Relaxed point defects in Ag2SO4 (Fddd)

Each is one defect in a periodic cell, named by the atoms that it adds and removes. Nearby atoms may have rearranged, and its site needn't be the most stable one. Unless it was free, the lattice is the bulk crystal's, which may come from another functional.

One Ag vacancy (Ag15O32S8, charge -1), loosely relaxed in r2SCAN:
55
Lattice="5.574 5.481 6.2693 -5.574 5.481 6.2693 5.574 -5.481 6.2693" pbc="T T T"
O -0.113 0.504 2.447
O 2.943 -0.55 3.846
O -1.581 3.281 3.847
S 2.078 -1.413 4.692
Ag -0.687 0.84 4.692
Ag 2.056 1.954 4.663
O 2.902 -2.298 5.545
O 1.24 -0.537 5.539
O 0.093 3.268 5.571
O -1.682 4.914 5.638
O 4.167 0.407 6.946
O 2.586 2.246 6.92
O -4.064 5.989 6.945
O 5.396 -3.25 6.998
O 1.528 5.991 6.959
S 6.272 -4.098 7.831
Ag 3.581 -1.858 7.821
S 3.406 1.352 7.784
Ag 6.277 3.534 7.833
Ag 0.701 3.575 7.835
Ag 3.511 4.675 7.795
Ag -2.117 4.681 7.88
O 4.308 2.204 8.594
O 7.148 -3.253 8.668
O 2.524 0.576 8.694
O -1.192 2.254 8.741
O -0.13 5.993 8.703
O 3.061 4.932 10.034
O 6.804 3.215 10.089
O 1.304 3.265 10.101
O -1.506 8.665 10.122
O 5.597 -0.388 10.214
Ag 7.648 0.732 10.913
Ag 4.843 1.941 10.937
S 2.164 4.151 10.931
S 4.803 -1.331 11.011
Ag 2.086 0.838 10.969
Ag -0.665 1.951 11.002
Ag -0.67 6.212 11.019
Ag 2.125 7.42 10.998
S -0.684 9.549 10.977
O 1.362 5.079 11.737
O 9.598 -0.552 11.824
O 2.986 3.285 11.818
O 0.165 8.696 11.848
O 4.457 6.061 13.241
O 5.418 2.251 13.259
O 2.659 7.679 13.332
S 6.275 1.382 14.102
Ag 3.395 3.623 14.114
Ag 6.274 4.618 14.106
S 3.568 6.837 14.144
O 7.139 2.242 14.948
O 2.821 5.888 14.99
O 5.727 4.947 16.402

One interstitial Ag atom (Ag17O32S8, charge +1), loosely relaxed in r2SCAN:
57
Lattice="5.574 5.481 6.2693 -5.574 5.481 6.2693 5.574 -5.481 6.2693" pbc="T T T"
S 0.711 1.343 1.641
O -0.16 0.491 2.499
O 1.577 2.18 2.518
O 2.958 -0.59 3.736
S 2.158 -1.432 4.664
Ag -0.676 0.758 4.736
Ag 2.04 1.926 4.774
O 3.044 -2.235 5.537
O 1.312 -0.547 5.494
O 0.094 3.259 5.527
O 4.06 4.869 5.654
O 4.209 0.57 6.977
O 2.492 2.273 7.01
O 5.458 -3.251 7.066
O -4.033 5.952 7.054
Ag 3.523 -1.869 7.775
Ag -2.105 4.578 7.759
S 3.351 1.425 7.863
Ag 0.644 3.576 7.866
Ag 3.35 4.752 7.939
Ag 6.391 -1.081 8.012
Ag 6.162 3.762 8.025
O -0.01 5.86 8.572
O 2.566 0.522 8.716
O -1.131 2.171 8.75
O 4.205 2.317 8.692
O 4.037 -2.192 10.023
O 5.693 -0.436 10.121
O 1.405 3.083 10.126
O 6.902 3.113 10.124
O 2.734 5.107 10.25
O -1.341 8.563 10.27
Ag -0.812 6.235 10.745
Ag 2.204 7.455 10.744
S 4.844 -1.343 10.941
Ag 7.764 0.742 10.882
Ag 4.777 1.972 10.916
Ag 2.054 0.789 11.024
Ag -0.655 1.905 11.048
S 2.015 4.069 11.048
S -0.595 9.6 11.043
O 3.962 -0.51 11.793
O 0.941 4.73 11.843
O 0.451 8.933 11.869
O 2.95 3.383 11.96
O 7.229 0.598 13.126
O 5.333 2.11 13.14
Ag 0.733 6.82 13.059
O 4.557 5.966 13.258
O 2.807 7.636 13.269
S 6.286 1.351 13.978
Ag 6.342 4.598 14.099
S 3.675 6.766 14.13
Ag 3.63 3.424 14.242
O 7.02 2.32 14.834
O 2.834 5.833 14.928
O 5.628 5.058 16.371

O in place of one Ag atom (Ag15O33S8, charge +1), loosely relaxed in r2SCAN:
56
Lattice="5.574 5.481 6.2693 -5.574 5.481 6.2693 5.574 -5.481 6.2693" pbc="T T T"
S 0.667 1.11 1.582
O 1.513 1.997 2.424
O -0.087 0.218 2.503
O 2.954 -0.484 3.806
S 2.162 -1.388 4.684
Ag -0.651 0.789 4.682
Ag 2.085 1.836 4.809
O 1.279 -0.544 5.53
O 0.132 3.171 5.457
O 3.056 -2.189 5.556
O 5.303 -3.595 7.019
O 4.117 0.599 6.989
O -4.063 5.749 6.971
O 2.541 2.399 7.073
O 1.59 5.994 7.103
Ag 4.421 -1.556 7.563
Ag 6.237 3.291 7.804
Ag 0.688 3.706 7.796
Ag -2 4.775 7.785
S 3.33 1.461 7.918
Ag 3.515 4.691 7.854
S 0.727 6.883 7.939
O -1.135 2.387 8.592
O 2.453 0.609 8.734
O 4.228 2.26 8.788
O -0.077 5.982 8.824
O 4.143 -2.139 9.891
O -1.752 8.758 10.019
O 5.887 -0.484 10.099
O 6.927 3.164 10.121
O 2.822 5.059 10.206
O 1.111 3.339 10.321
S 4.967 -1.359 10.852
Ag -0.747 1.849 10.914
Ag 2.237 7.689 10.942
Ag 2.028 0.604 10.995
S 2.131 4.084 11.038
Ag -0.712 6.303 11.014
Ag 7.623 0.889 11.077
Ag 4.905 1.927 11.071
O 4.076 -0.526 11.72
O -0.055 8.619 11.715
O 9.498 -0.519 11.788
O 2.961 3.27 11.892
O 1.351 5.126 12.071
O 4.429 6.06 13.203
O 2.67 7.728 13.22
O 5.422 2.202 13.337
O 0.947 4.449 13.268
Ag 6.267 4.539 14.055
S 3.614 6.939 14.051
Ag 2.462 3.989 14.652
O 7.124 2.313 15.031
O 2.858 6.092 15.026
O 5.596 4.934 16.329
S 4.724 4.09 17.169

O in place of one Ag atom (Ag15O33S8, charge -1), loosely relaxed in r2SCAN:
56
Lattice="5.574 5.481 6.2693 -5.574 5.481 6.2693 5.574 -5.481 6.2693" pbc="T T T"
S 0.854 1.048 1.439
O 1.957 1.623 2.229
O -0.113 0.385 2.353
O 3.028 -0.632 3.912
O -1.901 3.466 4.138
Ag -0.691 0.781 4.626
Ag 2.029 1.987 4.582
S 2.098 -1.415 4.751
S -0.841 4.189 4.808
O 1.26 -0.472 5.528
O 0.095 3.303 5.498
O 2.854 -2.297 5.673
O -4.145 5.489 6.799
O 5.762 -3.409 6.885
O 4.16 0.515 6.904
O 2.545 2.311 6.94
O 1.539 5.945 6.882
Ag 3.853 -1.909 7.783
S 3.365 1.386 7.777
Ag 6.186 3.29 7.796
Ag 3.494 4.689 7.771
Ag 0.757 3.636 7.888
Ag -2.028 4.801 7.908
O 2.489 0.555 8.636
O 4.242 2.209 8.657
O -1.107 2.374 8.716
O -0.028 6.028 8.695
O 5.856 -1.471 8.899
O 5.528 -0.48 9.976
O 3.089 4.852 10.087
O 1.308 3.218 10.202
O 6.819 3.21 10.155
Ag 2.025 0.796 10.912
Ag 7.59 0.804 10.898
Ag -0.741 1.951 11
Ag 4.786 2.127 11.004
S 2.162 4.133 11.002
Ag -0.734 6.27 10.951
Ag 1.985 7.359 11.005
O 1.349 5.117 11.742
O -0.012 8.63 11.717
O 9.58 -0.473 11.765
O 4.257 -0.205 11.934
O 2.951 3.328 11.967
O 4.424 6.178 13.215
O 5.554 2.322 13.284
O 2.759 7.926 13.291
S 6.385 1.394 14.068
Ag 6.174 4.594 14.06
S 3.602 7.015 14.108
Ag 2.419 3.949 14.216
O 7.347 2.157 14.886
O 2.762 6.162 14.972
O 3.879 3.325 16.274
O 5.686 4.931 16.325
S 4.781 4.096 17.149

Ag in place of one O atom (Ag17O31S8, charge +1), loosely relaxed in r2SCAN:
56
Lattice="5.574 5.481 6.2693 -5.574 5.481 6.2693 5.574 -5.481 6.2693" pbc="T T T"
O -0.187 0.482 2.334
O 2.884 -0.595 3.808
S 2.049 -1.481 4.649
Ag 2.276 1.714 4.573
O 2.88 -2.339 5.524
O 1.177 -0.632 5.51
Ag 0.045 2.556 5.965
O 4.072 0.615 6.875
O 2.328 2.312 6.861
O 5.457 -3.17 6.996
O 1.478 5.859 6.967
O -4.001 6.06 6.968
Ag 3.424 -1.913 7.739
S 3.214 1.455 7.738
Ag -2.129 4.72 7.736
S 6.267 -4.083 7.832
Ag 6.214 3.499 7.829
Ag 3.451 4.72 7.815
S 0.685 6.781 7.829
Ag 6.135 -0.684 7.865
Ag 0.737 3.693 8.33
O 2.375 0.601 8.593
O 4.025 2.373 8.574
O -0.204 5.924 8.681
O 1.568 7.583 8.698
O 7.067 -3.257 8.769
O -1.288 2.363 8.871
O 3.795 -1.896 9.981
O 5.76 -0.452 10.045
O 6.786 3.123 10.055
O 2.739 5.067 10.123
O -1.47 8.598 10.152
O 1.306 3.162 10.495
Ag 4.838 5.799 10.835
S 4.785 -1.229 10.887
Ag 2.04 0.782 10.927
Ag 4.776 2.021 10.903
Ag 7.664 0.702 10.967
Ag -0.592 6.205 10.967
Ag 2.253 7.511 10.993
S -0.632 9.497 10.989
Ag -0.75 1.778 11.078
S 2.119 4.2 11.166
O 9.663 -0.583 11.823
O 4.074 -0.221 11.754
O 0.219 8.645 11.858
O 3.176 3.561 11.971
O 1.268 5.071 12.01
O 5.446 2.202 13.26
O 4.616 6.255 13.339
O 2.691 7.73 13.334
Ag 6.215 4.492 14.095
Ag 3.437 3.508 14.242
S 3.587 6.926 14.202
O 2.843 5.898 14.946
O 5.772 4.862 16.375
